Relaxed crystal structures

CsYbI3 (Pnma), relaxed in r2SCAN+rVV10:
{"group": "Pnma", "cell": {"a": 10.518, "b": 4.61, "c": 17.49}, "sites": [["Cs", "4c", 0.0711, 0.25, 0.1723], ["Yb", "4c", 0.3413, 0.25, 0.9425], ["I", "4c", 0.2126, 0.25, 0.7872], ["I", "4c", 0.3314, 0.25, 0.5028], ["I", "4c", 0.4697, 0.25, 0.1055]]}

CsRaI3 (P63/mmc), relaxed in r2SCAN+rVV10:
{"group": "P6_3/mmc", "cell": {"a": 6.227, "c": 14.106}, "sites": [["Cs", "2c", "1/3", "2/3", 0.25], ["Ra", "2a", 0, 0, 0], ["I", "2b", 0, 0, 0.25], ["I", "4f", "1/3", "2/3", 0.5737]]}

CsSrI3 (P63/mmc), relaxed in r2SCAN+rVV10:
{"group": "P6_3/mmc", "cell": {"a": 6.146, "c": 13.061}, "sites": [["Cs", "2c", "1/3", "2/3", 0.25], ["Sr", "2a", 0, 0, 0], ["I", "2b", 0, 0, 0.25], ["I", "4f", "1/3", "2/3", 0.5651]]}
